Relaxed structures: P6/mmm BaAg5(0001) on P63/mmc MoSe2(0001)

1 cell of BaAg5(0001) on 3 of MoSe2(0001), with [2-1-10] along [1-100]; the film is strained by −1.6% and −1.6% in the plane and +1.7% along its normal. The learned potential PET-MAD placed the film on the substrate, for up to three pairs of terminations. DFT then relaxed up to 6 Å on each side of the interface, with the rest of the substrate held and the rest of the film rigid, and the same atoms of each slab alone.

The interface (15 Ag, 3 Ba, 12 Mo and 24 Se atoms), relaxed in r2SCAN+rVV10:
54
Lattice="0 5.733 0 -4.9649 -2.8665 0 0 0 50.4" pbc="T T F"
Se -4.96 0.955 6.619
Se -1.65 0.955 6.619
Se -3.305 3.822 6.619
Mo -4.962 -0.956 8.274
Mo -3.307 1.91 8.274
Mo -1.652 4.777 8.274
Se -4.963 0.954 9.923
Se -1.653 0.954 9.923
Se -3.308 3.821 9.923
Se -1.655 -0.956 13.208
Se -3.31 1.911 13.208
Se 0 1.911 13.208
Mo -3.31 -1.911 14.867
Mo -1.655 0.955 14.867
Mo 0 3.822 14.867
Se -1.655 -0.956 16.526
Se -3.31 1.911 16.526
Se 0 1.911 16.526
Se -3.31 -1.911 19.771
Se -1.655 0.955 19.771
Se 0 3.822 19.771
Mo -1.655 -0.956 21.43
Mo -3.31 1.911 21.43
Mo 0 1.911 21.43
Se -3.31 -1.911 23.09
Se -1.655 0.955 23.09
Se 0 3.822 23.09
Se -4.962 -0.94 26.318
Se -1.653 -0.941 26.318
Se -3.307 1.927 26.319
Mo -3.306 -1.893 27.974
Mo -4.964 0.97 27.973
Mo -1.653 0.971 27.973
Se -4.963 -0.923 29.652
Se -1.666 -0.947 29.654
Se -3.293 1.918 29.653
Ag -3.296 0.034 32.324
Ag -1.644 2.89 32.324
Ba -4.954 -2.838 32.43
Ag -2.466 -1.402 34.632
Ag -4.95 0.029 34.634
Ag -2.471 1.465 34.632
Ag -3.286 0.044 36.927
Ag -1.647 2.886 36.927
Ba -4.949 -2.835 36.98
Ag -2.465 -1.401 39.243
Ag -4.948 0.032 39.243
Ag -2.465 1.465 39.243
Ag -3.29 0.035 41.524
Ag -1.637 2.905 41.524
Ba -4.948 -2.834 41.678
Ag -2.474 -1.401 43.811
Ag -4.953 0.036 43.812
Ag -2.471 1.469 43.811

The strained slab of P6/mmm BaAg5(0001) alone (15 Ag and 3 Ba atoms), relaxed in r2SCAN+rVV10:
18
Lattice="0 5.733 0 -4.9649 -2.8665 0 0 0 25.6" pbc="T T F"
Ba -4.951 -2.821 6.868
Ag -1.645 2.901 7.246
Ag -3.293 0.056 7.254
Ag -2.468 -1.391 9.521
Ag -4.952 0.043 9.523
Ag -2.467 1.478 9.517
Ba -4.949 -2.826 11.769
Ag -3.283 0.057 11.823
Ag -1.65 2.89 11.824
Ag -2.465 -1.395 14.133
Ag -4.947 0.038 14.133
Ag -2.465 1.471 14.133
Ag -3.289 0.04 16.415
Ag -1.637 2.91 16.415
Ba -4.947 -2.828 16.569
Ag -2.474 -1.395 18.702
Ag -4.952 0.041 18.702
Ag -2.47 1.475 18.701

The interface (15 Ag, 3 Ba, 12 Mo and 24 Se atoms), relaxed in r2SCAN+rVV10:
54
Lattice="0 5.733 0 -4.9649 -2.8665 0 0 0 51.2" pbc="T T F"
Se -4.96 0.955 6.87
Se -1.65 0.955 6.87
Se -3.305 3.822 6.87
Mo -4.962 -0.956 8.524
Mo -3.307 1.91 8.524
Mo -1.652 4.777 8.524
Se -4.963 0.954 10.173
Se -1.653 0.954 10.173
Se -3.308 3.821 10.173
Se -1.655 -0.956 13.458
Se -3.31 1.911 13.458
Se 0 1.911 13.458
Mo -3.31 -1.911 15.117
Mo -1.655 0.955 15.117
Mo 0 3.822 15.117
Se -1.655 -0.956 16.777
Se -3.31 1.911 16.777
Se 0 1.911 16.777
Se -3.31 -1.911 20.021
Se -1.655 0.955 20.021
Se 0 3.822 20.021
Mo -1.655 -0.956 21.68
Mo -3.31 1.911 21.68
Mo 0 1.911 21.68
Se -3.31 -1.911 23.34
Se -1.655 0.955 23.34
Se 0 3.822 23.34
Se -3.333 1.893 26.575
Se -0.023 1.893 26.578
Se -1.678 4.758 26.576
Mo -1.681 0.936 28.229
Mo -3.333 3.802 28.231
Mo -0.022 3.806 28.23
Se -3.333 1.887 29.897
Se -0.028 1.894 29.894
Se -1.674 4.761 29.895
Ag -3.355 0.999 32.531
Ag -0.807 2.319 32.527
Ag -0.937 5.187 32.532
Ba -3.358 3.789 34.66
Ag -1.695 0.932 34.795
Ag -0.054 3.779 34.795
Ag -3.356 0.92 37.074
Ag -0.873 2.352 37.081
Ag -0.873 5.22 37.075
Ag -1.702 0.919 39.385
Ba -3.357 3.785 39.385
Ag -0.047 3.785 39.385
Ag -3.352 0.926 41.687
Ag -0.865 2.347 41.682
Ag -0.873 5.222 41.684
Ag -1.706 0.925 43.991
Ag -0.058 3.793 43.967
Ba -3.363 -1.942 44.312

The strained slab of P6/mmm BaAg5(0001) alone (15 Ag and 3 Ba atoms), relaxed in r2SCAN+rVV10:
18
Lattice="0 5.733 0 -4.9649 -2.8665 0 0 0 25.6" pbc="T T F"
Ag -3.376 0.914 6.907
Ag -0.894 2.346 6.906
Ag -0.894 5.213 6.906
Ba -3.375 3.78 8.983
Ag -1.714 0.924 9.178
Ag -0.072 3.769 9.177
Ag -3.374 0.913 11.454
Ag -0.891 2.346 11.46
Ag -0.892 5.214 11.455
Ag -1.718 0.913 13.775
Ba -3.373 3.779 13.775
Ag -0.063 3.779 13.775
Ag -3.368 0.92 16.077
Ag -0.881 2.341 16.072
Ag -0.888 5.216 16.074
Ag -1.722 0.919 18.381
Ag -0.073 3.787 18.357
Ba -3.379 -1.948 18.702
